Relaxed surfaces of Te3SbAsIBiS (R3m)

Miller indices refer to the conventional cell with roughly a = 4.2 Å, c = 49.6 Å. A slab's termination, or an adsorbate's site, needn't be the most stable one. Unless it was free, the lattice is the bulk crystal's, which may come from another functional.

A (0001) slab (1 As, 1 Bi, 1 I, 1 S, 1 Sb and 3 Te atoms), relaxed in r2SCAN+rVV10 with the first 2 atoms held:
8
Lattice="4.1505 0 0 -2.0752 3.5944 0 0 0 28.0305" pbc="T T F"
Te 0 0 13.668
Sb 2.075 1.198 15.426
I 0 0 7.213
Bi 2.075 1.198 9.381
S 0 2.396 10.722
Te 0 2.396 17.447
As 0 0 19.268
Te 2.075 1.198 20.791

A (11-20) slab (6 As, 6 Bi, 6 I, 6 S, 6 Sb and 18 Te atoms), relaxed in r2SCAN+rVV10 with the first 16 atoms held:
48
Lattice="7.1889 0 0 2.3963 16.8815 0 0 0 24.8362" pbc="T T F"
Te 7.189 0.151 11.38
Sb 4.793 1.909 11.38
Te 2.396 3.951 11.38
As 7.189 5.759 11.38
Te 4.793 7.283 11.38
I 2.396 10.594 11.38
Bi 7.189 12.764 11.38
S 4.793 14.106 11.38
Te 3.594 0.151 13.456
Sb 1.198 1.909 13.456
Te 5.991 3.951 13.456
As 3.594 5.759 13.456
Te 1.198 7.283 13.456
I 5.991 10.594 13.456
Bi 3.594 12.764 13.456
S 8.387 14.106 13.456
I 2.43 10.973 6.918
Te 0.126 0.433 7.005
Sb 5.002 2.038 7.127
Te 2.228 4.038 7.09
As 6.631 5.968 7.411
Te 4.464 7.428 7.359
Bi 7.017 13.096 7.386
S 4.818 14.344 7.518
I 6.058 10.744 8.947
As 3.175 5.679 8.97
Te 3.698 0.398 9.06
Sb 1.279 2.08 9.052
Te 5.794 4.021 9.084
Te 8.104 7.294 9.211
Bi 3.521 12.807 9.16
S 8.332 14.226 9.34
S 4.738 14.226 15.496
Te 4.509 7.294 15.625
Bi 7.116 12.807 15.677
Te 0.104 0.398 15.777
Sb 4.873 2.08 15.785
Te 2.2 4.021 15.753
As 6.769 5.679 15.866
I 2.464 10.744 15.889
S 8.413 14.344 17.318
As 3.037 5.968 17.426
Te 8.059 7.428 17.477
Bi 3.423 13.096 17.45
Sb 1.407 2.038 17.71
Te 5.822 4.038 17.747
Te 3.72 0.433 17.832
I 6.024 10.973 17.919

A (0001) slab (1 As, 1 Bi, 1 I, 1 S, 1 Sb and 3 Te atoms), relaxed in r2SCAN+rVV10 with the first 2 atoms held:
8
Lattice="4.1505 0 0 -2.0752 3.5944 0 0 0 28.4149" pbc="T T F"
As 0 0 12.838
Te 2.075 1.198 14.362
Te 0 0 7.242
Sb 2.075 1.198 9.003
Te 0 2.396 11.021
I 0 2.396 17.697
Bi 0 0 19.876
S 2.075 1.198 21.206

A (0 1 -1 11) slab (4 As, 4 Bi, 4 I, 4 S, 4 Sb and 12 Te atoms), relaxed in r2SCAN+rVV10 with the first 13 atoms held:
32
Lattice="4.1505 0 0 2.0752 21.4169 0 0 0 25.0549" pbc="T T F"
Te 2.075 2.377 10.513
As 4.15 4.539 10.681
Te 2.075 6.478 10.675
I 4.15 9.825 11.768
S 4.15 14.068 12.04
Bi 2.075 12.273 12.158
Te 2.075 17.112 12.896
Sb 4.15 19.235 13.034
Te 4.15 0.165 13.346
As 2.075 2.327 13.514
Te 4.15 4.266 13.508
I 2.075 7.613 14.601
S 2.075 11.856 14.873
Te 4.15 0.194 7.21
Sb 2.075 2.56 7.66
Te 4.15 4.67 7.672
Te 4.15 8.794 8.044
As 2.075 7.06 8.073
I 2.075 12.032 9.002
Bi 4.15 14.657 9.422
S 2.075 16.265 9.487
Sb 2.075 21.191 9.919
Te 4.15 19.14 9.966
Bi 4.15 10.153 14.932
Sb 2.075 16.743 15.749
Te 4.15 14.793 15.84
As 2.075 21.375 15.961
Te 2.075 2.067 16.148
Te 4.15 19.354 16.096
Bi 2.075 7.787 17.571
S 4.15 9.588 17.58
I 4.15 5.434 17.7

A (01-15) slab (8 As, 8 Bi, 8 I, 8 S, 8 Sb and 24 Te atoms), relaxed in r2SCAN+rVV10 with the first 24 atoms held:
64
Lattice="8.301 0 0 2.0752 17.9129 0 0 0 28.0098" pbc="T T F"
Sb 4.15 17.709 11.588
Sb 8.301 17.709 11.588
Te 2.075 15.651 12.129
Te 6.226 15.651 12.129
S 4.15 12.492 12.28
S 8.301 12.492 12.28
Bi 2.075 10.827 12.96
Bi 6.226 10.827 12.96
Te 2.075 4.86 13.386
Te 6.226 4.86 13.386
I 4.15 8.381 13.364
I 8.301 8.381 13.364
As 4.15 3.023 14.005
As 8.301 3.023 14.005
Te 2.075 0.918 14.529
Te 6.226 0.918 14.529
Sb 2.075 16.507 14.976
Sb 6.226 16.507 14.976
Te 4.15 14.449 15.517
Te 8.301 14.449 15.517
S 2.075 11.29 15.667
S 6.226 11.29 15.667
Bi 4.15 9.625 16.348
Bi 8.301 9.625 16.348
Te 6.251 3.621 7.646
As 8.294 5.241 7.6
Te 2.063 3.637 7.67
Sb 8.294 1.366 8.216
Sb 4.146 0.978 8.295
Te 4.12 17.008 8.669
Te 8.338 17.013 8.674
S 2.077 13.821 9.171
S 6.228 13.844 9.235
Bi 4.154 12.277 9.604
Bi 8.301 12.275 9.606
I 2.079 9.628 10.011
I 6.225 9.625 10.009
Te 8.303 6.114 10.146
Te 4.16 6.169 10.191
As 2.212 4.368 10.557
As 6.136 4.399 10.607
Te 4.152 2.114 10.898
Te 8.303 2.045 10.959
Te 4.189 3.777 16.529
Te 8.301 3.721 16.629
I 2.083 7.111 17.103
I 6.216 7.116 17.136
As 6.162 2.032 17.301
As 1.828 1.66 17.451
Te 10.324 17.683 17.914
Te 6.218 17.899 18.168
Sb 4.112 15.085 18.349
Sb 8.295 14.977 18.369
S 4.148 10.17 18.979
S 8.303 10.185 18.956
Te 2.095 13.213 19.032
Te 6.208 13.217 19.046
Te 6.142 3.091 19.737
Bi 2.08 8.517 19.719
Bi 6.228 8.542 19.73
Te 1.938 2.797 19.866
As 4.142 1.472 20.362
I 8.3 6.435 20.794
I 4.141 6.508 20.881
